Relaxed surfaces of Ta5Ge3B (P63/mcm)

Miller indices refer to the conventional cell with roughly a = 7.7 Å, c = 5.3 Å. A slab's termination, or an adsorbate's site, needn't be the most stable one. Unless it was free, the lattice is the bulk crystal's, which may come from another functional.

A (10-10) slab (4 B, 12 Ge and 20 Ta atoms), relaxed in r2SCAN:
36
Lattice="5.3259 0 0 0 7.6865 0 0 0 26.9029" pbc="T T F"
Ge 3.994 1.573 7.368
Ge 1.331 6.114 7.368
Ta 0 3.843 7.971
Ta 2.663 3.843 7.971
Ta 1.331 0.94 8.48
Ta 3.994 6.747 8.48
B 0 0 10.087
B 2.663 0 10.087
Ta 3.994 1.881 10.129
Ge 1.331 3.075 10.127
Ge 3.994 4.612 10.127
Ta 1.331 5.806 10.129
Ta 1.331 0.936 11.733
Ta 3.994 6.75 11.733
Ta 0 3.843 12.344
Ta 2.663 3.843 12.344
Ge 3.994 1.542 12.799
Ge 1.331 6.145 12.799
Ge 1.331 2.301 14.104
Ge 3.994 5.385 14.104
Ta 0 0 14.559
Ta 2.663 0 14.559
Ta 3.994 2.907 15.17
Ta 1.331 4.78 15.17
Ge 3.994 0.768 16.776
Ta 1.331 1.963 16.774
B 0 3.843 16.816
B 2.663 3.843 16.816
Ta 3.994 5.724 16.774
Ge 1.331 6.918 16.776
Ta 3.994 2.904 18.423
Ta 1.331 4.783 18.423
Ta 0 0 18.931
Ta 2.663 0 18.931
Ge 1.331 2.271 19.535
Ge 3.994 5.416 19.535

A (0001) slab (8 B, 24 Ge and 40 Ta atoms), relaxed in r2SCAN:
72
Lattice="7.6865 0 0 0 13.3134 0 0 0 25.5517" pbc="T T F"
Ta 0.038 4.378 7.574
Ta 0.038 8.935 7.574
B 0.523 0 8.216
Ge 6.848 6.657 8.277
Ge 2.46 4.112 8.417
Ge 2.46 9.201 8.417
Ge 6.003 2.694 8.491
Ge 6.003 10.62 8.491
Ge 2.848 0 8.722
Ta 5.98 0 8.939
Ta 0.871 1.989 8.996
Ta 0.871 11.324 8.996
Ta 4.837 5.086 9.087
Ta 1.92 6.657 9.074
Ta 4.837 8.228 9.087
Ta 3.767 2.263 9.891
Ta 3.767 11.05 9.891
B 0.15 0 10.025
Ta 7.672 4.535 10.135
Ta 7.672 8.779 10.135
B 3.844 6.657 10.258
Ge 4.583 0 11.239
Ta 6.766 1.607 11.427
Ge 5.407 3.942 11.439
Ge 5.407 9.371 11.439
Ta 6.766 11.707 11.427
Ta 1.888 0 11.461
Ge 1.549 2.734 11.465
Ta 2.913 5.025 11.532
Ge 0.75 6.657 11.537
Ta 2.913 8.288 11.532
Ge 1.549 10.579 11.465
Ta 5.75 6.657 11.58
B 7.682 0 12.738
Ta 3.859 2.19 12.662
Ta 3.859 11.124 12.662
B 3.848 6.657 12.814
Ta 7.67 4.467 12.889
Ta 7.67 8.846 12.889
Ge 3.093 0 14.015
Ta 5.78 0 13.971
Ta 0.931 1.631 14.019
Ta 0.931 11.682 14.019
Ge 6.123 2.715 14.113
Ge 2.295 3.923 14.087
Ta 4.764 5.05 14.124
Ta 1.955 6.657 14.09
Ta 4.764 8.263 14.124
Ge 2.295 9.391 14.087
Ge 6.123 10.599 14.113
Ge 6.946 6.657 14.312
B 7.685 0 15.294
Ta 3.858 2.122 15.417
Ta 3.858 11.191 15.417
B 3.693 6.657 15.526
Ta 0.076 4.394 15.661
Ta 0.076 8.92 15.661
Ta 1.923 0 16.478
Ta 6.692 1.571 16.464
Ta 6.692 11.742 16.464
Ta 2.972 4.667 16.556
Ta 5.549 6.657 16.613
Ta 2.972 8.646 16.556
Ge 0.996 6.657 16.83
Ge 1.383 2.545 17.135
Ge 5.527 3.963 17.061
Ge 5.527 9.351 17.061
Ge 1.383 10.769 17.135
Ge 4.682 0 17.275
B 3.32 6.657 17.336
Ta 3.805 2.278 17.978
Ta 3.805 11.035 17.978

A (11-20) slab (6 B, 18 Ge and 30 Ta atoms), relaxed in r2SCAN:
54
Lattice="5.3259 0 0 0 13.3134 0 0 0 26.3374" pbc="T T F"
Ge 3.994 2.614 7.716
Ge 3.994 10.699 7.716
Ta 3.994 0 7.765
Ta 1.331 1.691 8.47
Ta 1.331 11.623 8.47
Ge 3.994 6.657 8.573
Ta 2.665 4.364 9.309
Ta 5.324 4.364 9.309
Ta 2.665 8.95 9.309
Ta 5.324 8.95 9.309
B 0.093 0 9.369
B 2.57 0 9.369
Ge 1.331 6.657 9.678
Ta 3.994 1.613 10.303
Ta 3.994 11.7 10.303
Ge 1.331 2.68 10.885
Ge 1.331 10.633 10.885
Ta 1.331 0 11.24
Ta 3.994 6.657 11.32
Ge 3.994 4.014 11.622
Ge 3.994 9.299 11.622
Ta 1.331 5.061 12.185
Ta 1.331 8.252 12.185
Ge 3.994 0 12.405
Ta 0 2.235 13.169
Ta 2.663 2.235 13.169
B 0 6.657 13.169
B 2.663 6.657 13.169
Ta 0 11.078 13.169
Ta 2.663 11.078 13.169
Ge 1.331 0 13.932
Ta 3.994 5.061 14.153
Ta 3.994 8.252 14.153
Ge 1.331 4.014 14.715
Ge 1.331 9.299 14.715
Ta 1.331 6.657 15.017
Ta 3.994 0 15.098
Ge 3.994 2.68 15.453
Ge 3.994 10.633 15.453
Ta 1.331 1.613 16.035
Ta 1.331 11.7 16.035
Ge 3.994 6.657 16.659
B 2.756 0 16.969
B 5.233 0 16.969
Ta 0.002 4.364 17.029
Ta 2.661 4.364 17.029
Ta 0.002 8.95 17.029
Ta 2.661 8.95 17.029
Ge 1.331 6.657 17.765
Ta 3.994 1.691 17.868
Ta 3.994 11.623 17.868
Ta 1.331 0 18.572
Ge 1.331 2.614 18.621
Ge 1.331 10.699 18.621

A (21-30) slab (10 B, 30 Ge and 50 Ta atoms), relaxed in r2SCAN:
90
Lattice="5.3259 0 0 0 20.3366 0 0 0 29.0053" pbc="T T F"
Ge 3.994 2.348 7.443
Ta 3.994 20.095 7.967
Ta 1.331 1.516 8.354
Ge 3.994 17.511 8.411
Ta 0.006 4.336 8.728
Ta 2.657 4.336 8.728
Ge 1.331 6.668 8.847
Ta 1.331 18.544 8.982
B 0.095 0.025 9.557
B 2.567 0.025 9.557
Ge 3.994 9.555 9.846
Ge 3.994 13.686 9.981
Ta 3.994 6.874 10.11
Ta 3.994 1.752 10.183
Ta 2.664 16.073 10.299
Ta 5.325 16.073 10.299
Ge 1.331 2.923 10.545
Ta 1.331 8.67 10.699
Ta 3.994 18.957 10.773
Ge 3.994 4.335 11.012
Ta 2.669 11.539 11.091
Ta 5.319 11.539 11.091
Ge 1.331 13.876 11.062
Ta 1.331 0.374 11.406
Ta 1.331 5.481 11.377
Ge 1.331 18.018 11.546
B 2.671 7.271 11.923
B 5.318 7.271 11.923
Ge 3.994 16.839 12.511
Ge 3.994 0.567 12.58
Ta 3.994 9.053 12.565
Ta 3.994 14.187 12.682
Ta 2.664 2.89 12.868
Ta 5.325 2.89 12.868
Ge 1.331 10.169 12.935
Ta 3.994 5.85 13.189
Ta 1.331 15.914 13.254
Ge 3.994 11.648 13.432
Ta 0.001 18.857 13.727
Ta 2.662 18.857 13.727
Ta 1.331 7.617 13.763
Ta 1.331 12.771 13.805
Ge 1.331 4.928 14
Ge 1.331 0.857 14.056
B 0 14.526 14.503
B 2.663 14.526 14.503
Ge 3.994 7.858 14.949
Ge 3.994 3.788 15.006
Ta 3.994 1.099 15.242
Ta 3.994 16.281 15.2
Ta 2.664 10.195 15.278
Ta 5.325 10.195 15.278
Ge 1.331 17.404 15.573
Ta 1.331 2.866 15.816
Ta 3.994 13.138 15.751
Ta 0.001 5.826 16.138
Ta 2.662 5.826 16.138
Ge 3.994 18.884 16.071
Ta 1.331 14.865 16.323
Ge 1.331 8.149 16.425
Ta 1.331 19.999 16.441
Ge 1.331 12.213 16.494
B 0.008 1.445 17.082
B 2.655 1.445 17.082
Ge 3.994 11.034 17.459
Ta 3.994 3.235 17.629
Ta 3.994 8.342 17.599
Ge 3.994 15.176 17.943
Ta 0.007 17.513 17.914
Ta 2.656 17.513 17.914
Ge 1.331 4.381 17.993
Ta 1.331 10.096 18.233
Ta 3.994 0.046 18.307
Ge 3.994 5.793 18.46
Ta 0.001 12.98 18.706
Ta 2.662 12.98 18.706
Ta 1.331 6.963 18.823
Ta 1.331 1.842 18.895
Ge 1.331 15.367 19.024
Ge 1.331 19.497 19.16
B 2.758 8.69 19.449
B 5.23 8.69 19.449
Ta 3.994 10.509 20.023
Ge 3.994 2.047 20.159
Ta 2.669 4.38 20.278
Ta 5.32 4.38 20.278
Ge 1.331 11.542 20.595
Ta 3.994 7.199 20.651
Ta 1.331 8.957 21.038
Ge 1.331 6.368 21.563
